Relaxed surfaces of BaFe2Sb2 (I4/mmm)

Miller indices refer to the conventional cell with roughly a = 4.3 Å, c = 13.7 Å. A slab's termination, or an adsorbate's site, needn't be the most stable one. Unless it was free, the lattice is the bulk crystal's, which may come from another functional.

A (102) slab (14 Ba, 28 Fe and 28 Sb atoms), relaxed in r2SCAN with the first 26 atoms held:
70
Lattice="8.5636 0 0 -0.4214 16.5497 0 0 0 28.3775" pbc="T T F"
Ba 2.668 0.539 12.358
Ba 6.949 0.539 12.358
Fe 2.562 4.676 12.358
Fe 6.844 4.676 12.358
Fe 2.352 12.951 12.358
Fe 6.633 12.951 12.358
Sb 0.211 14.271 13.155
Sb 4.493 14.271 13.155
Sb 2.457 10.526 13.392
Sb 6.739 10.526 13.392
Fe 0.527 3.571 14.189
Fe 4.809 3.571 14.189
Ba 0.421 7.709 14.189
Ba 4.703 7.709 14.189
Fe 0.316 11.846 14.189
Fe 4.598 11.846 14.189
Sb 2.668 4.891 14.986
Sb 6.949 4.891 14.986
Sb 0.632 1.146 15.222
Sb 4.914 1.146 15.222
Fe 2.773 2.466 16.019
Fe 7.055 2.466 16.019
Fe 2.562 10.741 16.019
Fe 6.844 10.741 16.019
Ba 2.457 14.878 16.019
Ba 6.739 14.878 16.019
Sb 0.249 5.518 7.758
Sb 4.531 5.518 7.758
Ba 2.476 2.904 8.766
Ba 6.758 2.904 8.766
Fe 2.383 6.325 8.924
Fe 6.665 6.325 8.924
Fe 2.132 15.126 9.286
Fe 6.414 15.126 9.286
Sb -0.009 16.539 9.32
Sb 4.273 16.539 9.32
Sb 2.356 12.614 9.719
Sb 6.638 12.614 9.719
Fe 0.421 5.762 10.424
Fe 4.703 5.762 10.424
Fe 0.225 14.086 10.496
Fe 4.507 14.086 10.496
Ba 0.273 10.002 10.586
Ba 4.555 10.002 10.586
Sb 2.542 7.137 11.355
Sb 6.823 7.137 11.355
Sb 0.426 3.357 11.583
Sb 4.708 3.357 11.583
Sb 0.417 12.061 16.794
Sb 4.699 12.061 16.794
Sb 2.583 8.28 17.023
Sb 6.865 8.28 17.023
Ba 0.57 5.415 17.791
Ba 4.851 5.415 17.791
Fe 0.618 1.332 17.881
Fe 4.9 1.332 17.881
Fe 0.421 9.656 17.954
Fe 4.703 9.656 17.954
Sb 2.769 2.803 18.658
Sb 7.051 2.803 18.658
Fe 2.992 0.291 19.091
Fe 7.274 0.291 19.091
Sb 0.43 15.428 19.057
Sb 4.712 15.428 19.057
Fe 2.742 9.093 19.453
Fe 7.023 9.093 19.453
Ba 2.649 12.513 19.612
Ba 6.93 12.513 19.612
Sb 0.594 9.899 20.619
Sb 4.876 9.899 20.619

A (211) slab (14 Ba, 28 Fe and 28 Sb atoms), relaxed in r2SCAN with the first 24 atoms held:
70
Lattice="7.7331 0 0 -0.2707 18.0395 0 0 0 28.3534" pbc="T T F"
Fe 3.867 1.449 12.084
Fe -0.135 10.469 12.084
Sb 7.145 5.375 12.287
Sb 3.143 14.395 12.287
Sb 3.076 3.859 12.812
Sb 6.807 12.879 12.812
Fe 6.354 7.785 13.014
Fe 2.352 16.805 13.014
Ba 0 1.933 13.479
Ba 3.731 10.952 13.479
Fe 5.11 5.1 13.944
Fe 1.108 14.12 13.944
Sb 4.657 0.006 14.147
Sb 0.655 9.026 14.147
Sb 4.32 7.51 14.672
Sb 0.318 16.53 14.672
Fe 3.867 2.416 14.874
Fe -0.135 11.436 14.874
Ba 1.244 5.583 15.339
Ba 4.975 14.603 15.339
Fe 6.354 8.751 15.804
Fe 2.352 17.771 15.804
Sb 5.901 3.657 16.006
Sb 1.899 12.677 16.006
Ba 3.562 8.441 8.08
Ba 7.293 17.46 8.08
Sb 0.269 7.296 8.27
Sb 4 16.316 8.27
Sb 4.275 5.296 9.051
Sb 0.273 14.316 9.051
Ba 0.555 4.091 9.302
Ba 4.286 13.111 9.302
Fe 3.963 0.245 9.826
Fe -0.039 9.265 9.826
Fe 3.603 2.903 10.016
Fe 7.334 11.923 10.016
Fe 6.211 6.811 10.182
Fe 2.21 15.831 10.182
Sb 5.979 1.73 10.349
Sb 1.977 10.75 10.349
Sb 1.699 0.259 10.979
Sb 5.431 9.279 10.979
Fe 5.134 4.179 11.302
Fe 1.132 13.199 11.302
Ba 2.415 7.181 11.651
Ba 6.146 16.201 11.651
Sb 1.684 2.097 16.461
Sb 5.415 11.117 16.461
Fe 5.15 6.151 16.71
Fe 1.148 15.17 16.71
Ba 6.435 0.338 17.405
Fe 3.748 3.243 17.378
Ba 2.433 9.357 17.405
Fe 7.48 12.263 17.378
Sb 7.317 7.239 17.841
Sb 3.315 16.259 17.841
Sb 3.101 5.738 18.382
Sb 6.832 14.758 18.382
Fe 2.749 0.674 18.504
Fe 6.481 9.693 18.504
Fe 5.369 4.462 18.613
Fe 1.367 13.482 18.613
Fe 5.081 7.207 19.022
Fe 1.08 16.226 19.022
Sb 4.525 2.248 19.718
Ba 0.87 3.563 19.735
Sb 0.524 11.268 19.718
Ba 4.601 12.583 19.735
Sb 0.853 0.282 20.245
Sb 4.585 9.302 20.245
